Relaxed surfaces of CaRhGe3 (Pm-3n)

Miller indices refer to the conventional cell with roughly a = 9.1 Å. A slab's termination, or an adsorbate's site, needn't be the most stable one. Unless it was free, the lattice is the bulk crystal's, which may come from another functional.

A (110) slab with Ca6Ge20 beyond the crystal's formula (Ca18Ge56Rh12), relaxed in r2SCAN:
86
Lattice="9.0151 0 0 0 12.7493 0 0 0 27.7693" pbc="T T F"
Ca 2.254 9.562 7.494
Ca 6.761 9.562 7.494
Ge 2.165 6.408 7.555
Ge 6.85 6.408 7.555
Ge 2.342 12.716 7.555
Ge 6.673 12.716 7.555
Ge 0 7.661 7.705
Ge 4.508 11.463 7.705
Ge 3.088 2.264 8.449
Ge 5.927 2.264 8.449
Ge 1.42 4.111 8.449
Ge 7.595 4.111 8.449
Ca 0 1.472 9.004
Ca 4.508 4.903 9.004
Ge 3.149 7.457 9.718
Ge 5.866 7.457 9.718
Ge 1.358 11.667 9.718
Ge 7.657 11.667 9.718
Ge 0 9.092 9.826
Ge 4.508 10.032 9.826
Ca 4.508 0.367 10.475
Ca 0 6.007 10.475
Rh 2.254 3.187 10.69
Rh 6.761 3.187 10.69
Rh 2.254 9.562 10.696
Rh 6.761 9.562 10.696
Ge 1.579 0.952 11.661
Ge 7.436 0.952 11.661
Ge 2.928 5.423 11.661
Ge 6.087 5.423 11.661
Ge 0 3.176 11.79
Ge 4.508 3.199 11.79
Ca 4.508 8.015 12.378
Ca 0 11.109 12.378
Ge 1.402 8.426 12.759
Ge 7.613 8.426 12.759
Ge 3.106 10.698 12.759
Ge 5.909 10.698 12.759
Ge 4.508 1.11 13.825
Ge 0 5.265 13.825
Rh 2.254 0.004 13.885
Rh 6.761 0.004 13.885
Ge 0 1.11 13.944
Ca 2.254 3.187 13.885
Ca 6.761 3.187 13.885
Ge 4.508 5.265 13.944
Rh 2.254 6.37 13.885
Rh 6.761 6.37 13.885
Ge 3.106 8.426 15.01
Ge 5.909 8.426 15.01
Ge 1.402 10.698 15.01
Ge 7.613 10.698 15.01
Ca 0 8.015 15.392
Ca 4.508 11.109 15.392
Ge 0 3.199 15.979
Ge 4.508 3.176 15.979
Ge 2.928 0.952 16.108
Ge 6.087 0.952 16.108
Ge 1.579 5.423 16.108
Ge 7.436 5.423 16.108
Rh 2.254 3.187 17.079
Rh 6.761 3.187 17.079
Rh 2.254 9.562 17.073
Rh 6.761 9.562 17.073
Ca 0 0.367 17.294
Ca 4.508 6.007 17.294
Ge 4.508 9.092 17.944
Ge 0 10.032 17.944
Ge 1.358 7.457 18.052
Ge 7.657 7.457 18.052
Ge 3.149 11.667 18.052
Ge 5.866 11.667 18.052
Ca 4.508 1.472 18.766
Ca 0 4.903 18.766
Ge 1.42 2.264 19.32
Ge 7.595 2.264 19.32
Ge 3.088 4.111 19.32
Ge 5.927 4.111 19.32
Ge 4.508 7.661 20.065
Ge 0 11.463 20.065
Ge 2.342 6.408 20.214
Ge 6.673 6.408 20.214
Ge 2.165 12.716 20.214
Ge 6.85 12.716 20.214
Ca 2.254 9.562 20.276
Ca 6.761 9.562 20.276

A (110) slab with Ca2 beyond the crystal's formula (Ca22Ge60Rh20), relaxed in r2SCAN:
102
Lattice="9.0151 0 0 0 12.7493 0 0 0 30.9567" pbc="T T F"
Ca 4.508 1.663 7.592
Ca 0 4.712 7.592
Ge 1.457 2.053 8.021
Ge 7.558 2.053 8.021
Ge 3.051 4.322 8.021
Ge 5.965 4.322 8.021
Ge 4.508 7.369 8.953
Ca 2.254 9.562 8.996
Ca 6.761 9.562 8.996
Ge 0 11.755 8.953
Rh 2.275 0.06 9.222
Rh 6.74 0.06 9.222
Rh 2.232 6.315 9.222
Rh 6.783 6.315 9.222
Ge 0 7.344 9.206
Ge 4.508 11.78 9.206
Ge 3.109 2.132 10.234
Ge 5.906 2.132 10.234
Ge 1.398 4.243 10.234
Ge 7.617 4.243 10.234
Ca 0 1.578 10.774
Ca 4.508 4.797 10.774
Ge 0 9.368 11.103
Ge 4.508 9.756 11.103
Ge 2.947 7.418 11.272
Ge 6.069 7.418 11.272
Ge 1.561 11.706 11.272
Ge 7.454 11.706 11.272
Rh 2.254 3.187 12.335
Rh 6.761 3.187 12.335
Rh 2.254 9.562 12.275
Rh 6.761 9.562 12.275
Ca 0 6.387 12.37
Ca 4.508 12.737 12.37
Ge 1.594 0.959 13.272
Ge 7.421 0.959 13.272
Ge 2.914 5.416 13.272
Ge 6.102 5.416 13.272
Ge 4.508 3.143 13.452
Ge 0 3.231 13.452
Ca 4.508 7.98 13.867
Ca 0 11.144 13.867
Ge 1.412 8.475 14.384
Ge 7.603 8.475 14.384
Ge 3.095 10.649 14.384
Ge 5.92 10.649 14.384
Ge 0 1.124 15.495
Ge 4.508 1.124 15.461
Ca 2.254 3.187 15.478
Ca 6.761 3.187 15.478
Ge 0 5.251 15.461
Ge 4.508 5.251 15.495
Rh 2.254 6.389 15.478
Rh 6.761 6.389 15.478
Rh 2.254 12.735 15.478
Rh 6.761 12.735 15.478
Ge 3.095 8.475 16.573
Ge 5.92 8.475 16.573
Ge 1.412 10.649 16.573
Ge 7.603 10.649 16.573
Ca 0 7.98 17.09
Ca 4.508 11.144 17.09
Ge 0 3.143 17.505
Ge 4.508 3.231 17.505
Ge 2.914 0.959 17.685
Ge 6.102 0.959 17.685
Ge 1.594 5.416 17.685
Ge 7.421 5.416 17.685
Rh 2.254 3.187 18.622
Rh 6.761 3.187 18.622
Ca 4.508 6.387 18.587
Ca 0 12.737 18.587
Rh 2.254 9.562 18.682
Rh 6.761 9.562 18.682
Ge 1.561 7.418 19.685
Ge 7.454 7.418 19.685
Ge 2.947 11.706 19.685
Ge 6.069 11.706 19.685
Ge 4.508 9.368 19.853
Ge 0 9.756 19.853
Ca 4.508 1.578 20.183
Ca 0 4.797 20.183
Ge 1.398 2.132 20.723
Ge 7.617 2.132 20.723
Ge 3.109 4.243 20.723
Ge 5.906 4.243 20.723
Rh 2.232 0.06 21.734
Rh 6.783 0.06 21.734
Rh 2.275 6.315 21.734
Rh 6.74 6.315 21.734
Ge 4.508 7.344 21.75
Ge 0 11.78 21.75
Ge 0 7.369 22.003
Ca 2.254 9.562 21.96
Ca 6.761 9.562 21.96
Ge 4.508 11.755 22.003
Ge 3.051 2.053 22.935
Ge 5.965 2.053 22.935
Ge 1.457 4.322 22.935
Ge 7.558 4.322 22.935
Ca 0 1.663 23.365
Ca 4.508 4.712 23.365

A (110) slab with Ca4Ge4 beyond the crystal's formula (Ca28Ge76Rh24), relaxed in r2SCAN:
128
Lattice="12.7493 0 0 0 18.0303 0 0 0 25.779" pbc="T T F"
Ge 11.678 12.294 7.65
Ge 11.678 14.752 7.65
Ca 1.765 13.523 8.095
Ca 4.715 0.028 8.219
Ca 1.678 4.508 8.195
Ca 4.715 8.987 8.219
Ge 4.468 12.184 8.544
Ge 4.468 14.861 8.544
Ge 4.445 3.171 8.56
Ge 4.445 5.844 8.56
Ge 2.263 10.565 8.741
Ge 2.263 16.48 8.741
Ge 2.223 1.6 8.771
Ge 2.223 7.415 8.771
Ge 11.857 0.055 9.516
Ge 11.857 8.96 9.516
Ca 9.523 11.237 9.478
Ca 9.523 15.808 9.478
Ca 9.58 2.267 9.557
Ge 7.421 4.508 9.573
Ca 9.58 6.748 9.557
Ge 7.374 13.523 9.621
Ge 11.775 4.508 9.738
Rh 0.087 11.244 9.718
Rh 0.087 15.802 9.718
Ge 7.338 0.022 9.773
Rh 6.313 2.244 9.824
Rh 6.313 6.771 9.824
Ge 7.338 8.993 9.773
Rh 6.307 11.231 9.812
Rh 6.307 15.814 9.812
Rh 0.098 2.307 9.867
Rh 0.098 6.708 9.867
Ge 11.794 13.523 9.932
Ge 4.188 1.47 10.813
Ge 4.188 7.545 10.813
Ge 4.198 10.453 10.804
Ge 4.198 16.593 10.804
Ge 2.091 12.164 10.878
Ge 2.091 14.882 10.878
Ge 2.092 3.175 10.962
Ge 2.092 5.84 10.962
Ca 1.638 0.007 11.386
Ca 4.813 4.508 11.429
Ca 1.638 9.008 11.386
Ca 4.792 13.523 11.409
Ge 9.353 0.008 11.642
Ge 9.74 4.508 11.628
Ge 9.353 9.007 11.642
Ge 9.731 13.523 11.605
Ge 11.723 10.521 11.806
Ge 11.723 16.524 11.806
Ge 11.722 1.524 11.868
Ge 7.411 2.954 11.863
Ge 7.411 6.061 11.863
Ge 11.722 7.491 11.868
Ge 7.389 11.942 11.853
Ge 7.389 15.103 11.853
Rh 9.578 2.263 12.815
Ca 12.656 4.508 12.842
Rh 9.578 6.752 12.815
Rh 9.586 11.287 12.763
Rh 9.586 15.759 12.763
Ca 6.375 0 12.89
Ca 6.375 9.015 12.89
Ca 0.093 13.523 12.937
Rh 3.163 2.271 13.016
Rh 3.163 6.744 13.016
Rh 3.171 11.279 12.964
Rh 3.171 15.767 12.964
Ge 5.36 2.927 13.926
Ge 5.36 6.088 13.926
Ge 1.027 10.539 13.911
Ge 5.338 11.969 13.916
Ge 5.338 15.076 13.916
Ge 1.027 16.506 13.911
Ge 1.026 1.506 13.973
Ge 1.026 7.509 13.973
Ge 3.396 9.023 14.137
Ge 3.396 18.022 14.137
Ge 3.019 4.508 14.174
Ge 3.009 13.523 14.151
Ca 7.936 13.523 14.35
Ca 7.958 4.508 14.37
Ca 11.111 9.023 14.393
Ca 11.111 18.023 14.393
Ge 10.658 12.19 14.817
Ge 10.658 14.856 14.817
Ge 10.659 3.149 14.901
Ge 10.659 5.867 14.901
Ge 8.551 1.437 14.975
Ge 8.551 7.578 14.975
Ge 8.562 10.485 14.966
Ge 8.562 16.56 14.966
Ge 0.955 4.508 15.847
Rh 12.651 11.322 15.912
Rh 12.651 15.724 15.912
Rh 6.442 2.216 15.967
Rh 6.442 6.799 15.967
Ge 5.411 9.037 16.006
Rh 6.437 11.259 15.955
Ge 0.975 13.523 16.041
Rh 6.437 15.786 15.955
Ge 5.411 18.008 16.006
Rh 12.662 2.229 16.061
Rh 12.662 6.786 16.061
Ge 5.376 4.508 16.158
Ca 3.169 11.282 16.222
Ge 5.328 13.523 16.206
Ca 3.169 15.763 16.222
Ca 3.226 2.222 16.301
Ca 3.226 6.793 16.301
Ge 0.892 9.07 16.263
Ge 0.892 17.976 16.263
Ge 10.486 1.55 17.038
Ge 10.486 7.465 17.038
Ge 10.526 10.615 17.008
Ge 10.526 16.43 17.008
Ge 8.282 3.169 17.235
Ge 8.282 5.846 17.235
Ge 8.304 12.186 17.219
Ge 8.304 14.859 17.219
Ca 8.035 9.043 17.56
Ca 11.071 13.523 17.584
Ca 8.035 18.003 17.56
Ca 10.984 4.508 17.684
Ge 1.071 3.279 18.129
Ge 1.071 5.737 18.129

A (110) slab with Ca2Ge12 beyond the crystal's formula (Ca14Ge48Rh12), relaxed in r2SCAN:
74
Lattice="9.0151 0 0 0 12.7493 0 0 0 25.779" pbc="T T F"
Ge 4.508 9.353 7.266
Ge 0 9.771 7.266
Ge 1.306 7.527 7.622
Ge 7.709 7.527 7.622
Ge 3.202 11.597 7.622
Ge 5.813 11.597 7.622
Ca 4.508 1.609 8.105
Ca 0 4.765 8.105
Ge 1.419 2.16 8.725
Ge 7.597 2.16 8.725
Ge 3.089 4.215 8.725
Ge 5.926 4.215 8.725
Ge 4.508 7.469 9.294
Ge 0 11.655 9.294
Ca 2.254 9.562 9.596
Ca 6.761 9.562 9.596
Rh 2.233 0.055 9.675
Rh 6.782 0.055 9.675
Rh 2.274 6.319 9.675
Rh 6.741 6.319 9.675
Ge 0 7.334 9.916
Ge 4.508 11.79 9.916
Ge 3.098 2.111 10.872
Ge 5.918 2.111 10.872
Ge 1.41 4.263 10.872
Ge 7.605 4.263 10.872
Ca 0 1.517 11.455
Ca 4.508 4.857 11.455
Ge 3.076 7.44 11.749
Ge 5.939 7.44 11.749
Ge 0 9.349 11.681
Ge 4.508 9.775 11.681
Ge 1.432 11.684 11.749
Ge 7.584 11.684 11.749
Rh 2.254 9.562 12.795
Rh 6.761 9.562 12.795
Ca 4.508 0 12.89
Ca 0 6.375 12.89
Rh 2.254 3.187 12.984
Rh 6.761 3.187 12.984
Ge 1.432 1.066 14.03
Ge 7.584 1.066 14.03
Ge 3.076 5.309 14.03
Ge 5.939 5.309 14.03
Ge 4.508 2.974 14.098
Ge 0 3.401 14.098
Ca 4.508 7.892 14.324
Ca 0 11.232 14.324
Ge 1.41 8.486 14.907
Ge 7.605 8.486 14.907
Ge 3.098 10.638 14.907
Ge 5.918 10.638 14.907
Ge 4.508 0.959 15.863
Ge 0 5.416 15.863
Rh 2.274 6.43 16.104
Rh 6.741 6.43 16.104
Rh 2.233 12.694 16.104
Rh 6.782 12.694 16.104
Ca 2.254 3.187 16.183
Ca 6.761 3.187 16.183
Ge 0 1.094 16.485
Ge 4.508 5.28 16.485
Ge 3.089 8.534 17.054
Ge 5.926 8.534 17.054
Ge 1.419 10.59 17.054
Ge 7.597 10.59 17.054
Ca 0 7.984 17.674
Ca 4.508 11.14 17.674
Ge 3.202 1.152 18.157
Ge 5.813 1.152 18.157
Ge 1.306 5.223 18.157
Ge 7.709 5.223 18.157
Ge 0 2.978 18.513
Ge 4.508 3.397 18.513

A (110) slab with Ca2Ge4 beyond the crystal's formula (Ca14Ge40Rh12), relaxed in r2SCAN:
66
Lattice="9.0151 0 0 0 12.7493 0 0 0 25.779" pbc="T T F"
Ge 3.268 11.649 7.632
Ge 5.747 11.649 7.632
Ca 4.508 1.716 8.135
Ca 0 4.742 8.193
Ge 1.449 2.142 8.691
Ge 7.567 2.142 8.691
Ge 3.083 4.318 8.667
Ge 5.932 4.318 8.667
Ca 2.244 9.493 9.466
Ca 6.771 9.493 9.466
Ge 4.508 7.306 9.58
Ge 0 11.758 9.614
Rh 2.258 0.084 9.739
Rh 6.757 0.084 9.739
Rh 2.229 6.271 9.838
Rh 6.786 6.271 9.838
Ge 0 7.315 9.807
Ge 4.508 11.751 9.898
Ge 3.1 2.141 10.853
Ge 5.916 2.141 10.853
Ge 1.397 4.226 10.891
Ge 7.618 4.226 10.891
Ca 0 1.59 11.438
Ca 4.508 4.775 11.447
Ge 0 9.325 11.614
Ge 4.508 9.704 11.608
Ge 1.548 11.739 11.836
Ge 7.467 11.739 11.836
Ge 2.942 7.388 11.857
Ge 6.073 7.388 11.857
Rh 2.259 9.583 12.769
Rh 6.757 9.583 12.769
Ca 4.508 0 12.89
Ca 0 6.375 12.89
Rh 2.259 3.166 13.01
Rh 6.757 3.166 13.01
Ge 1.548 1.01 13.943
Ge 7.467 1.01 13.943
Ge 2.942 5.361 13.922
Ge 6.073 5.361 13.922
Ge 4.508 3.046 14.171
Ge 0 3.424 14.166
Ca 4.508 7.974 14.332
Ca 0 11.159 14.341
Ge 1.397 8.523 14.888
Ge 7.618 8.523 14.888
Ge 3.1 10.609 14.926
Ge 5.916 10.609 14.926
Ge 4.508 0.999 15.881
Rh 2.229 6.478 15.941
Rh 6.786 6.478 15.941
Ge 0 5.435 15.972
Rh 2.258 12.665 16.04
Rh 6.757 12.665 16.04
Ge 0 0.991 16.165
Ge 4.508 5.444 16.199
Ca 2.244 3.256 16.313
Ca 6.771 3.256 16.313
Ge 3.083 8.432 17.112
Ge 5.932 8.432 17.112
Ge 1.449 10.608 17.088
Ge 7.567 10.608 17.088
Ca 0 8.008 17.586
Ca 4.508 11.034 17.644
Ge 3.268 1.101 18.147
Ge 5.747 1.101 18.147

A (110) slab with Ca4Ge22 beyond the crystal's formula (Ca28Ge94Rh24), relaxed in r2SCAN:
146
Lattice="12.7493 0 0 0 18.0303 0 0 0 25.779" pbc="T T F"
Ge 9.755 0.012 7.252
Ge 9.755 9.003 7.252
Ge 9.313 13.523 7.323
Ge 7.495 1.282 7.648
Ge 11.671 3.25 7.592
Ge 11.671 5.766 7.592
Ge 7.495 7.733 7.648
Ge 7.515 10.314 7.635
Ge 11.561 12.224 7.641
Ge 11.561 14.821 7.641
Ge 7.515 16.731 7.635
Ca 4.743 0.001 8.078
Ca 4.743 9.014 8.078
Ca 1.602 13.523 8.131
Ca 1.707 4.508 8.176
Ge 2.042 1.331 8.666
Ge 2.042 7.684 8.666
Ge 2.063 10.336 8.687
Ge 2.063 16.71 8.687
Ge 4.131 2.969 8.789
Ge 4.131 6.046 8.789
Ge 4.105 11.999 8.761
Ge 4.105 15.047 8.761
Ge 11.605 0.029 9.291
Ge 11.605 8.986 9.291
Ge 7.362 13.523 9.326
Ca 9.539 2.347 9.52
Ca 9.539 6.668 9.52
Ge 7.296 4.508 9.619
Ca 9.528 11.28 9.605
Ca 9.528 15.765 9.605
Rh 0.059 2.236 9.704
Rh 6.284 2.234 9.748
Rh 0.059 6.779 9.704
Rh 6.284 6.781 9.748
Rh 0.024 11.242 9.661
Rh 6.281 11.278 9.698
Rh 0.024 15.804 9.661
Rh 6.281 15.768 9.698
Ge 11.76 4.508 9.86
Ge 7.321 9.026 9.925
Ge 7.321 18.02 9.925
Ge 11.796 13.523 9.954
Ge 2.146 3.046 10.84
Ge 2.146 5.969 10.84
Ge 2.111 12.085 10.834
Ge 2.111 14.961 10.834
Ge 4.271 1.358 10.923
Ge 4.271 7.657 10.923
Ge 4.254 10.377 10.891
Ge 4.254 16.668 10.891
Ca 4.746 4.508 11.419
Ca 4.769 13.523 11.361
Ca 1.486 9.02 11.485
Ca 1.486 18.025 11.485
Ge 9.346 0.02 11.648
Ge 9.346 8.996 11.648
Ge 11.655 1.455 11.733
Ge 9.702 4.508 11.656
Ge 11.655 7.56 11.733
Ge 11.66 10.455 11.731
Ge 9.758 13.523 11.715
Ge 11.66 16.59 11.731
Ge 7.384 12.047 11.786
Ge 7.384 14.999 11.786
Ge 7.361 2.966 11.86
Ge 7.361 6.05 11.86
Rh 9.542 2.262 12.792
Ca 12.713 4.508 12.767
Rh 9.542 6.754 12.792
Rh 9.534 11.254 12.776
Rh 9.534 15.792 12.776
Ca 6.375 0 12.89
Ca 6.375 9.015 12.89
Rh 3.215 2.239 13.003
Rh 3.215 6.777 13.003
Rh 3.207 11.277 12.987
Ca 0.036 13.523 13.012
Rh 3.207 15.769 12.987
Ge 5.388 11.981 13.919
Ge 5.388 15.065 13.919
Ge 1.089 1.44 14.048
Ge 5.366 3.031 13.993
Ge 5.366 5.984 13.993
Ge 1.089 7.575 14.048
Ge 1.094 10.47 14.046
Ge 1.094 16.575 14.046
Ge 2.991 4.508 14.064
Ge 3.403 9.035 14.131
Ge 3.048 13.523 14.123
Ge 3.403 18.011 14.131
Ca 11.264 0.005 14.294
Ca 11.264 9.01 14.294
Ca 7.98 4.508 14.419
Ca 8.003 13.523 14.36
Ge 8.496 1.362 14.888
Ge 10.638 3.069 14.945
Ge 10.638 5.946 14.945
Ge 8.496 7.653 14.888
Ge 8.478 10.373 14.856
Ge 10.603 12.061 14.939
Ge 10.603 14.985 14.939
Ge 8.478 16.672 14.856
Ge 0.954 4.508 15.825
Ge 5.429 0.01 15.854
Ge 5.429 9.005 15.854
Ge 0.989 13.523 15.919
Rh 6.465 11.249 16.031
Rh 6.465 15.796 16.031
Rh 12.726 2.226 16.118
Rh 6.468 2.263 16.081
Rh 6.468 6.752 16.081
Rh 12.726 6.789 16.118
Rh 12.69 11.251 16.075
Rh 12.69 15.794 16.075
Ca 3.221 2.265 16.174
Ca 3.221 6.75 16.174
Ge 5.454 13.523 16.16
Ca 3.21 11.362 16.259
Ca 3.21 15.683 16.259
Ge 5.387 4.508 16.453
Ge 1.145 9.045 16.488
Ge 1.145 18.001 16.488
Ge 8.645 2.984 17.018
Ge 8.645 6.031 17.018
Ge 8.618 11.985 16.99
Ge 8.618 15.061 16.99
Ge 10.686 1.32 17.092
Ge 10.686 7.695 17.092
Ge 10.707 10.346 17.113
Ge 10.707 16.7 17.113
Ca 11.148 4.508 17.648
Ca 11.042 13.523 17.603
Ca 8.007 -0.001 17.701
Ca 8.007 9.016 17.701
Ge 5.234 1.299 18.144
Ge 1.188 3.209 18.138
Ge 1.188 5.806 18.138
Ge 5.234 7.716 18.144
Ge 5.254 10.297 18.132
Ge 5.254 16.749 18.132
Ge 1.078 12.265 18.187
Ge 1.078 14.781 18.187
Ge 3.436 4.508 18.456
Ge 2.994 9.027 18.527
Ge 2.994 18.018 18.527
